Relaxed structures from a DFT study of N on O's site in a stack of amorphous Al2O3 between Mo(110) electrodes

They can include metastable forms and reference structures, such as a clean host or a free molecule. Learned potentials proposed many of the starting structures, and made any amorphous part.

A periodic cell (Al66Mo80NO98), relaxed in r2SCAN:
245
Lattice="10.3305 0 0 -0.961 10.8722 0 0.2817 -0.5914 27.2371" pbc="T T T"
Mo 1.253 0.743 0.027
Mo 8.736 4.198 0.01
Mo 3.193 8.211 0.014
Mo 8.935 1.425 0.059
Mo 3.637 2.819 0.074
Mo 6.094 4.965 0.095
Mo 0.818 6.155 0.059
Mo 8.548 6.861 0.063
Mo 5.461 10.556 0.05
Mo 7.025 8.647 2.135
Mo 7.775 0.5 2.196
Mo 5.101 1.182 2.189
Mo 2.483 1.826 2.164
Mo -0.137 2.513 2.197
Mo 7.52 3.174 2.206
Mo 4.883 3.892 2.176
Mo 2.26 4.538 2.185
Mo -0.354 5.176 2.192
Mo 7.299 5.942 2.209
Mo 4.627 6.6 2.205
Mo 1.995 7.234 2.183
Mo -0.635 7.929 2.202
Mo 4.377 9.332 2.16
Mo 1.766 9.974 2.153
Mo -0.862 10.652 2.203
Mo 3.923 0.142 4.404
Mo 1.297 0.783 4.432
Mo 8.968 1.48 4.435
Mo 6.327 2.178 4.415
Mo 3.68 2.845 4.426
Mo 1.053 3.493 4.397
Mo 8.735 4.202 4.424
Mo 6.087 4.884 4.428
Mo 3.449 5.55 4.416
Mo 0.811 6.231 4.403
Mo 8.484 6.93 4.381
Mo 5.833 7.621 4.419
Mo 3.201 8.295 4.419
Mo 0.579 8.951 4.424
Mo 8.242 9.646 4.432
Mo 5.605 10.327 4.406
Mo 5.152 1.129 6.644
Mo 2.264 4.567 6.646
Mo -0.364 5.192 6.577
Mo 7.273 5.886 6.621
Mo 4.663 6.624 6.626
Mo -0.617 7.938 6.629
Mo 7.033 8.653 6.632
Mo 4.391 9.311 6.649
Mo -0.871 10.668 6.641
Mo 7.785 0.487 6.671
Mo 2.496 1.837 6.681
Mo -0.133 2.512 6.65
Mo 7.568 3.203 6.666
Mo 4.909 3.857 6.7
Mo 2.006 7.252 6.655
Mo 1.767 9.961 6.673
Mo 8.526 6.864 8.64
Mo 3.905 0.112 8.826
Mo 9.159 1.481 8.811
Mo 3.733 2.783 8.835
Mo 3.373 5.458 8.759
Mo 5.792 7.572 8.753
Mo 3.193 8.151 8.849
Mo 0.525 9.001 8.79
Mo 1.368 0.737 8.904
Mo 6.28 2.113 8.946
Mo 0.977 3.641 8.89
Mo 8.801 4.244 8.866
Mo 5.987 4.936 8.897
Mo 0.7 6.284 8.915
Mo 5.652 10.389 8.912
Mo 8.256 9.624 8.963
O 7.209 3.72 10.002
O 9.82 3.082 10.319
O 2.686 4.037 10.276
O 1.338 7.712 10.397
O 4.371 7.742 10.749
Al 7.831 0.544 11.026
Al 8.286 7.767 11.024
O 3.995 -0.205 11.054
O 1.177 1.054 11.05
Al 4.45 9.51 11.119
Al 9.471 10.469 11.127
Al 4.989 1.42 11.161
O 5.521 4.938 11.24
Al 5.359 6.588 11.615
Al 6.938 3.967 11.764
O 7.983 2.199 11.932
Al 2.585 3.455 11.933
Al 2.542 0.377 11.977
O 3.475 1.987 11.958
Al 0.793 8.059 12.049
O 6.97 7.222 12.084
Al 9.576 3.195 12.199
O 8.543 4.704 12.216
O 0.48 9.765 12.176
O 9.063 -0.115 12.304
O 9.511 7.365 12.379
O 0.96 3.611 12.669
O 5.877 1.053 12.79
O 4.104 9.402 12.915
O 4.891 6.872 13.339
O 6.293 3.509 13.412
O 3.236 4.18 13.447
Al 8.961 5.942 13.371
O 1.872 7.667 13.459
Al 7.355 2.042 13.63
Al 4.81 0.094 13.789
O 3.011 0.211 13.75
Al 6.581 7.36 13.827
Al 3.621 7.992 13.785
O 9.056 2.818 14.049
Al 7.893 10.321 13.977
Al 1.573 4.484 14.198
O 0.16 5.695 14.213
Al 4.767 3.741 14.292
O 6.94 8.937 14.288
O 7.626 6.127 14.578
O 7.756 0.668 14.739
O 9.452 10.513 14.909
Al 1.871 -0.157 15.042
Al 1.165 6.961 14.99
O 4.583 2.307 15.27
O 5.155 5.134 15.336
O 2.373 5.716 15.328
O 4.352 10.462 15.36
O 0.972 3.451 15.573
O 3.822 7.906 15.552
Al 9.347 3.142 15.758
O 1.64 9.312 15.846
Al 3.92 6.181 16.009
Al 6.919 -0.174 16.118
O 2.021 1.192 16.181
Al 6.767 5.291 16.164
O 7.728 3.718 16.254
Al 9.834 -0.128 16.605
Al 3.71 1.617 16.579
O 0.41 7.14 16.587
Al 3.487 9.445 16.614
O 7.438 9.788 16.723
O 9.714 1.65 16.904
N 0.314 4.079 16.871
O 6.573 6.796 17.12
O 6.786 1.143 17.317
Al 1.321 2.502 17.303
Al 0.81 8.663 17.39
O 5.155 9.483 17.545
O 4.189 0.242 17.562
O -0.232 10.066 17.595
Al 6.809 2.875 17.682
O 5.863 4.33 17.697
Al 0.399 5.75 17.735
O 3.914 6.184 17.713
Al 6.658 8.444 17.664
O 3.067 2.78 17.802
O 2.555 8.668 18.083
Al 5.716 0.266 18.628
Al 9.367 1.803 18.715
O 9.319 5.689 18.699
Al 5.253 5.561 18.807
O 8.174 3.067 18.875
O 1.621 6.192 18.978
Al 3.179 7.173 18.977
O 0.719 2.263 19.089
O 0.222 8.343 19.141
O 9.315 0.142 19.161
O 5.552 2.126 19.221
Al 3.979 2.945 19.307
O 7.293 8.474 19.323
Al -0.574 9.898 19.45
Al 8.295 4.7 19.605
Al 2.235 9.712 19.605
O 4.86 7.165 19.723
O 3.922 4.614 19.833
O 3.782 10.298 19.95
O 1.862 -0.084 20.005
O 6.656 5.288 20.027
O 6.938 0.256 20.072
Al 0.844 7.095 20.338
Al 7.372 10.032 20.378
Al 1.55 1.586 20.529
Al 6.378 7.537 20.633
O 2.295 8.227 20.573
O 3.221 2.097 20.696
Al 6.504 1.851 20.895
O 9.144 4.612 21.23
O 9.03 9.805 21.154
O 8.123 2.092 21.415
Al 3.226 5.044 21.42
Al 4.75 10.076 21.419
O 6.253 9.108 21.465
O 5.608 3.289 21.578
O 1.938 6.179 21.639
O -0.386 7.426 21.587
Al 6.152 4.967 21.917
O 7.253 6.569 21.95
O 0.558 2.038 21.951
Al 9.357 3.024 22.072
O 4.609 5.869 22.129
Al 8.957 6.128 22.137
O 5.415 0.86 22.154
Al 4.179 2.428 22.265
Al 2.622 7.748 22.375
O 3.886 8.97 22.494
O 2.926 3.75 22.57
Al -0.461 9.052 22.6
O 1.361 -0.281 23.425
O 1.19 8.306 23.456
O 8.38 8.876 23.639
Al 0.659 1.318 23.662
O 9.241 3.521 23.749
O 6.139 4.703 23.747
O 8.909 6.15 23.88
O 9.269 0.961 24.033
O 4.368 2.172 24.02
Al 4.772 5.981 23.956
O 5.845 7.409 24.015
O 5.747 10.232 23.961
Al 5.484 0.713 24.095
O 3.307 7.148 24.059
Al 7.591 7.327 24.173
Al 4.602 8.782 24.205
Al 7.477 10.289 24.247
Al 2.356 3.95 24.278
O 1.15 5.311 24.407
O 6.716 1.971 24.693
O 1.46 2.493 24.69
Al 1.494 9.823 24.731
O 3.305 10.244 24.683
Al 5.464 3.419 24.875
O 3.889 4.67 24.9
Al 9.738 4.88 24.902
Al 1.657 7.022 24.893
Al 8.455 2.382 24.955
O 7.75 7.442 25.956
O 4.929 8.472 26.022
O 7.506 10.16 25.998
Mo 4.152 -0.356 27.101
Mo 1.275 2.817 27.065
Mo 3.747 4.998 27.123
Mo 0.87 8.396 27.135
Mo 6.561 1.708 27.169
Mo 6.089 7.044 27.21
Mo 8.595 8.957 27.233

A periodic cell (Al66Mo80NO98), relaxed in r2SCAN:
245
Lattice="10.3305 0 0 -0.961 10.8722 0 0.2817 -0.5914 27.2371" pbc="T T T"
Mo 8.96 1.42 0.014
Mo 8.752 4.17 -0.002
Mo 8.549 6.841 0.042
Mo 3.191 8.182 0.006
Mo 1.253 0.711 0.052
Mo 3.65 2.797 0.09
Mo 6.11 4.957 0.1
Mo 0.827 6.138 0.054
Mo 5.457 10.553 0.063
Mo 7.023 8.629 2.122
Mo 7.77 0.489 2.183
Mo 5.094 1.171 2.197
Mo 2.474 1.809 2.172
Mo -0.155 2.494 2.194
Mo 7.52 3.16 2.194
Mo 4.881 3.877 2.177
Mo 2.251 4.523 2.192
Mo -0.358 5.162 2.189
Mo 7.299 5.924 2.199
Mo 4.625 6.588 2.206
Mo 1.995 7.22 2.184
Mo -0.637 7.908 2.2
Mo 4.37 9.32 2.159
Mo 1.763 9.954 2.16
Mo -0.868 10.635 2.196
Mo 3.914 0.126 4.404
Mo 1.285 0.77 4.433
Mo 8.957 1.467 4.428
Mo 6.318 2.162 4.411
Mo 3.669 2.833 4.427
Mo 1.041 3.481 4.397
Mo 8.723 4.19 4.423
Mo 6.076 4.872 4.425
Mo 3.439 5.541 4.415
Mo 0.8 6.22 4.407
Mo 8.47 6.92 4.377
Mo 5.823 7.61 4.412
Mo 3.19 8.285 4.423
Mo 0.567 8.937 4.422
Mo 8.229 9.636 4.429
Mo 5.599 10.315 4.404
Mo 5.14 1.117 6.637
Mo 2.248 4.555 6.646
Mo -0.382 5.181 6.572
Mo 7.256 5.884 6.619
Mo 4.641 6.621 6.628
Mo -0.637 7.931 6.627
Mo 7.012 8.646 6.634
Mo 9.438 10.659 6.636
Mo 7.765 0.471 6.676
Mo 2.478 1.821 6.678
Mo -0.151 2.496 6.657
Mo 7.551 3.191 6.659
Mo 4.892 3.854 6.687
Mo 1.986 7.24 6.66
Mo 4.372 9.298 6.654
Mo 1.75 9.951 6.681
Mo 8.511 6.86 8.632
Mo 3.88 0.099 8.839
Mo 9.132 1.46 8.819
Mo 3.726 2.763 8.82
Mo 3.361 5.462 8.756
Mo 5.773 7.585 8.754
Mo 0.496 8.999 8.783
Mo 1.335 0.717 8.924
Mo 6.257 2.108 8.928
Mo 0.957 3.629 8.876
Mo 8.773 4.237 8.853
Mo 5.969 4.952 8.886
Mo 0.678 6.272 8.909
Mo 3.188 8.144 8.883
Mo 5.625 10.4 8.937
Mo 8.226 9.626 8.966
O 7.167 3.711 9.982
O 2.709 4.005 10.228
O 9.782 3.059 10.278
O 1.311 7.704 10.354
O 4.329 7.831 10.806
O 3.932 -0.239 11.039
O 1.133 1.01 11.043
Al 8.244 7.791 11.031
Al 7.747 0.55 11.114
Al 4.888 1.423 11.145
O 5.527 5.026 11.192
Al 9.394 10.454 11.175
Al 4.444 9.582 11.276
Al 6.919 4.021 11.74
Al 5.291 6.647 11.672
O 7.953 2.231 11.9
Al 2.558 3.463 11.902
Al 2.476 0.314 12.023
O 3.387 1.948 11.99
Al 0.79 8.005 12.048
O 6.896 7.329 12.068
O 0.417 9.705 12.134
Al 9.559 3.238 12.186
O 8.517 4.746 12.167
O 9.479 7.343 12.322
O 8.999 -0.11 12.357
O 0.926 3.791 12.495
O 5.83 1.084 12.688
O 4.097 9.544 13.057
O 6.275 3.558 13.368
O 3.249 4.235 13.356
Al 8.954 5.952 13.367
O 4.862 6.939 13.387
O 1.907 7.583 13.368
Al 7.366 2.122 13.62
O 2.897 0.11 13.772
Al 6.561 7.44 13.834
Al 3.566 8.072 13.805
Al 4.698 0.38 13.899
O 9.043 2.853 13.999
Al 1.558 4.553 14.11
Al 7.851 10.403 14.09
Al 4.737 3.747 14.232
O 0.13 5.753 14.238
O 6.891 9.002 14.339
O 7.587 6.163 14.51
O 7.572 0.717 14.698
O 10.311 -0.22 15.011
O 4.566 2.132 14.968
Al 1.75 -0.294 15.105
Al 1.117 7.033 15.1
O 1.067 3.242 15.151
O 2.383 5.747 15.295
O 5.143 5.078 15.36
O 5.064 -0.231 15.548
O 3.819 7.966 15.574
O 1.199 8.862 15.604
Al 9.594 3.161 15.719
Al 3.921 6.195 15.999
O 2.245 1.079 16.148
Al 6.818 5.349 16.123
Al 6.873 -0.074 16.15
O 7.933 3.881 16.238
Al 4.002 1.355 16.51
Al 1.769 2.77 16.708
O 7.402 9.9 16.718
O 9.46 1.708 16.817
O 0.405 6.801 16.781
Al 3.617 9.357 16.751
Al 9.793 -0.006 16.888
O 6.665 6.888 17.01
O 6.503 1.315 17.223
Al 0.678 8.456 17.385
O 5.211 9.525 17.544
O -0.081 10.053 17.478
O 3.391 2.768 17.575
Al 7.022 2.994 17.61
N 0.432 3.688 17.578
Al 6.729 8.501 17.623
O 6.012 4.411 17.714
O 3.994 6.26 17.71
O 4.119 0.123 17.83
Al 0.517 5.457 18.015
O 2.502 8.626 17.99
Al 9.776 2.358 18.564
Al 5.764 0.362 18.734
Al 5.282 5.591 18.829
O 9.534 0.3 18.917
O 8.197 3.19 18.949
Al 3.201 7.236 19.012
O 1.768 6.19 19.067
O 0.125 8.37 19.112
Al 4.022 2.925 19.243
O 9.627 5.846 19.253
O 7.352 8.537 19.278
O 5.567 2.11 19.373
Al 2.364 9.893 19.426
Al -0.438 10.03 19.369
Al 8.349 4.793 19.718
O 4.016 4.594 19.814
O 4.876 7.216 19.755
O 1.959 0.063 19.925
O 7.107 0.352 19.961
O 6.729 5.522 20.048
O 3.944 10.213 19.992
O 0.237 2.551 20.143
Al 0.716 7.092 20.237
Al 7.501 10.143 20.279
O 2.23 8.348 20.497
Al 6.465 7.563 20.602
O 3.254 2.152 20.689
Al 1.569 1.603 20.79
Al 6.676 1.866 20.927
O 9.136 9.931 21.094
O 8.931 4.538 21.406
Al 3.29 5.097 21.381
O 6.381 9.174 21.423
Al 4.843 10.046 21.473
O 5.787 3.324 21.632
O 2.007 6.235 21.645
O -0.37 7.462 21.638
O 8.203 1.874 21.725
Al 9.597 2.854 21.872
Al 6.273 5.004 21.988
O 5.483 0.855 22.145
O 4.693 5.851 22.145
O 7.312 6.644 22.087
Al 4.283 2.474 22.196
Al 9.02 6.113 22.181
Al 2.598 7.825 22.262
O 0.815 1.942 22.356
O 3.015 3.797 22.549
O 3.936 8.945 22.505
Al -0.47 9.095 22.572
O 1.246 8.302 23.471
O 1.338 -0.339 23.587
O 8.387 8.883 23.63
O 9.404 3.449 23.71
O 6.183 4.73 23.836
O 8.985 6.143 23.929
Al 5.497 0.709 24.047
Al 0.717 1.28 23.961
O 4.393 2.18 23.974
Al 4.781 5.984 23.959
O 5.746 10.217 23.98
O 3.349 7.154 24.101
Al 7.6 7.296 24.087
O 5.849 7.411 24.074
Al 2.414 3.932 24.223
Al 4.597 8.751 24.22
O 9.318 0.914 24.276
Al 7.473 10.262 24.271
O 1.208 5.278 24.425
O 6.712 1.957 24.735
Al 1.525 9.752 24.746
O 3.313 10.244 24.705
Al 8.452 2.419 24.842
Al 9.793 4.812 24.843
Al 1.685 7.003 24.825
O 1.587 2.519 24.909
Al 5.458 3.41 24.866
O 3.909 4.652 24.931
O 7.759 7.416 25.931
O 7.469 10.107 26.036
O 4.925 8.474 26.058
Mo 4.153 -0.367 27.094
Mo 1.298 2.822 27.067
Mo 3.763 4.992 27.134
Mo 0.875 8.358 27.147
Mo 6.57 1.708 27.155
Mo 6.104 7.034 27.195
Mo 8.604 8.915 27.219

A periodic cell (Al66Mo80NO98), relaxed in r2SCAN:
245
Lattice="10.3305 0 0 -0.961 10.8722 0 0.2817 -0.5914 27.2371" pbc="T T T"
Mo 1.292 0.694 0.028
Mo 8.792 4.17 0.015
Mo 0.878 6.117 0.021
Mo 8.604 6.804 0.01
Mo 3.261 8.188 0.001
Mo 5.484 10.509 0.036
Mo 8.973 1.389 0.07
Mo 3.679 2.793 0.07
Mo 6.151 4.924 0.097
Mo 7.06 8.598 2.114
Mo 4.408 9.296 2.149
Mo 7.796 0.463 2.193
Mo 5.127 1.147 2.19
Mo 2.508 1.79 2.16
Mo -0.114 2.472 2.2
Mo 7.548 3.143 2.207
Mo 4.91 3.854 2.183
Mo 2.284 4.499 2.18
Mo -0.327 5.14 2.18
Mo 7.332 5.905 2.208
Mo 4.659 6.56 2.198
Mo 2.03 7.192 2.173
Mo -0.599 7.888 2.196
Mo 1.791 9.935 2.152
Mo -0.838 10.614 2.205
Mo 3.935 0.105 4.408
Mo 1.304 0.751 4.437
Mo 8.975 1.447 4.446
Mo 6.34 2.141 4.426
Mo 3.692 2.811 4.432
Mo 1.063 3.461 4.403
Mo 8.75 4.165 4.437
Mo 6.1 4.847 4.435
Mo 3.462 5.515 4.421
Mo 0.826 6.193 4.407
Mo 8.495 6.892 4.381
Mo 5.847 7.584 4.415
Mo 3.215 8.256 4.423
Mo 0.589 8.91 4.424
Mo 8.251 9.608 4.432
Mo 5.618 10.289 4.405
Mo -0.364 5.155 6.598
Mo 7.274 5.855 6.634
Mo 4.664 6.585 6.643
Mo -0.618 7.9 6.635
Mo 7.028 8.62 6.639
Mo -0.881 10.636 6.638
Mo 7.783 0.451 6.693
Mo 5.153 1.094 6.653
Mo 2.483 1.806 6.692
Mo -0.144 2.475 6.688
Mo 7.556 3.173 6.691
Mo 4.905 3.83 6.713
Mo 2.258 4.531 6.662
Mo 2.004 7.215 6.661
Mo 4.396 9.27 6.657
Mo 1.76 9.93 6.673
Mo 8.507 6.82 8.661
Mo 3.883 0.058 8.814
Mo 3.715 2.769 8.838
Mo 3.357 5.425 8.791
Mo 5.78 7.544 8.78
Mo 0.495 8.971 8.787
Mo 1.324 0.702 8.919
Mo 9.118 1.417 8.851
Mo 0.953 3.618 8.941
Mo 8.762 4.208 8.912
Mo 0.686 6.246 8.932
Mo 3.182 8.116 8.854
Mo 8.233 9.579 8.947
Mo 6.288 2.083 8.971
Mo 5.975 4.908 8.954
Mo 5.655 10.388 8.97
O 7.177 3.666 10.08
O 2.683 4.003 10.322
O 9.784 3.099 10.384
O 1.247 7.716 10.405
O 4.324 7.734 10.749
O 1.103 1.013 11.035
O 2.869 10.61 11.005
Al 4.766 1.401 11.056
Al 8.198 7.778 11.052
Al 4.347 9.516 11.162
Al 9.318 10.486 11.152
O 5.508 4.945 11.282
Al 7.459 0.761 11.432
Al 5.283 6.592 11.677
Al 6.914 3.954 11.859
Al 2.438 0.323 12.013
O 3.363 1.958 12.029
Al 2.538 3.489 12.023
O 6.859 7.322 12.111
Al 0.712 8.05 12.083
O 7.981 2.346 12.234
O 0.321 9.758 12.216
O 8.897 -0.077 12.29
Al 9.562 3.336 12.281
O 8.475 4.808 12.255
O 9.414 7.382 12.396
O 5.835 0.901 12.459
O 0.924 3.762 12.702
O 4.046 9.425 12.931
O 4.81 6.898 13.384
O 1.803 7.632 13.427
O 6.24 3.552 13.5
Al 8.894 6.003 13.457
O 3.159 4.172 13.56
O 2.982 0.083 13.741
Al 4.814 0.231 13.796
Al 3.505 8.02 13.789
Al 6.478 7.475 13.854
Al 7.8 10.439 13.988
Al 7.593 2.56 14.209
O 9.251 3.177 14.233
Al 4.69 3.719 14.32
O 6.828 9.06 14.335
Al 1.463 4.528 14.378
O 0.038 5.795 14.375
O 7.498 6.2 14.607
O 7.71 0.834 14.722
O 10.318 -0.243 14.87
Al 1.772 -0.318 14.952
O 4.576 2.067 14.985
Al 1.018 7.111 15.167
O 4.359 10.428 15.332
O 5.042 5.105 15.388
O 2.274 5.851 15.382
O 3.776 7.95 15.556
O 1.161 8.949 15.663
O 0.98 3.576 15.832
O 7.543 3.498 15.99
Al 9.47 3.48 16.043
Al 3.831 6.216 16.035
Al 6.925 -0.142 16.065
O 2.061 1.033 16.093
Al 6.7 5.313 16.148
Al 3.771 1.478 16.426
Al 9.841 -0.004 16.605
Al 3.656 9.38 16.693
O 7.448 9.91 16.706
O 9.812 1.768 16.884
O 0.221 6.999 16.865
Al 1.463 2.433 17.113
O 6.662 1.151 17.226
O 6.65 6.825 17.207
O 4.169 0.155 17.476
O 3.207 2.783 17.541
Al 0.692 8.605 17.453
O 6.008 4.432 17.633
O 5.223 9.475 17.574
O -0.349 10.038 17.629
Al 6.709 2.846 17.666
O 4.041 6.303 17.722
Al 6.785 8.533 17.709
N 9.51 4.279 17.844
O 2.523 8.652 17.993
Al 0.21 5.763 18.161
Al 5.634 0.289 18.587
Al 9.534 2.222 18.622
Al 5.508 5.783 18.711
O 0.977 2.41 18.94
O 5.456 2.231 19.015
O 1.713 6.212 19.017
Al 3.262 7.208 19.021
O 7.898 2.862 19.156
Al 3.922 3.071 19.157
O 9.431 0.556 19.313
O 0.374 8.515 19.274
O 7.612 8.616 19.257
Al 8.456 4.69 19.445
Al 9.595 9.96 19.492
Al 2.1 9.644 19.597
O 5.092 7.338 19.69
O 3.979 4.71 19.763
O 9.638 6.084 19.797
O 6.83 0.421 19.939
O 6.806 5.272 19.902
O 3.683 10.306 19.887
O 1.822 -0.041 20.011
Al 1.609 1.638 20.445
Al 0.859 7.088 20.385
Al 6.756 2.129 20.463
O 3.275 2.189 20.588
Al 6.599 7.923 20.581
O 2.437 8.16 20.556
Al 8.407 -0.055 20.739
O 8.831 4.36 21.304
O 9.014 10.011 21.262
Al 4.693 10.176 21.345
Al 3.294 5.046 21.372
O 6.355 9.466 21.426
O 5.813 3.266 21.476
O 8.17 1.633 21.563
Al 6.31 5.03 21.728
O 1.988 6.158 21.707
O -0.232 7.613 21.728
Al 9.052 6.168 21.773
O 7.35 6.746 21.798
O 0.588 2.049 21.912
O 4.712 5.844 22.047
Al 9.286 2.858 22.11
O 5.237 0.791 22.236
Al 4.335 2.401 22.163
Al 2.723 7.733 22.368
O 3.062 3.733 22.526
O 4.003 8.949 22.469
Al -0.461 9.158 22.599
O 1.445 -0.283 23.436
Al 0.739 1.326 23.626
O 6.268 4.713 23.641
O 9.007 6.077 23.631
O 1.38 8.304 23.597
O 8.449 8.88 23.678
O 9.312 3.411 23.783
Al 4.905 5.961 23.844
O 4.453 2.255 24.013
O 3.459 7.111 24.043
Al 7.719 7.257 24.022
O 5.966 7.398 23.957
O 5.79 10.239 24.034
Al 5.495 0.713 24.059
O 9.367 0.904 24.08
Al 2.528 3.883 24.234
Al 4.718 8.745 24.161
Al 7.516 10.255 24.273
O 1.282 5.248 24.447
O 6.778 1.947 24.716
O 1.561 2.469 24.688
Al 9.807 4.896 24.74
Al 1.581 9.805 24.7
O 3.361 10.249 24.741
Al 5.594 3.453 24.789
O 4.025 4.688 24.89
Al 1.817 6.966 24.863
Al 8.525 2.309 24.983
O 7.836 7.357 25.873
O 5.013 8.401 26.003
O 7.554 10.125 26.031
Mo 1.33 2.781 27.037
Mo 4.182 -0.377 27.07
Mo 3.821 4.968 27.102
Mo 6.605 1.68 27.162
Mo 6.178 6.999 27.172
Mo 0.911 8.348 27.164
Mo 8.651 8.884 27.204
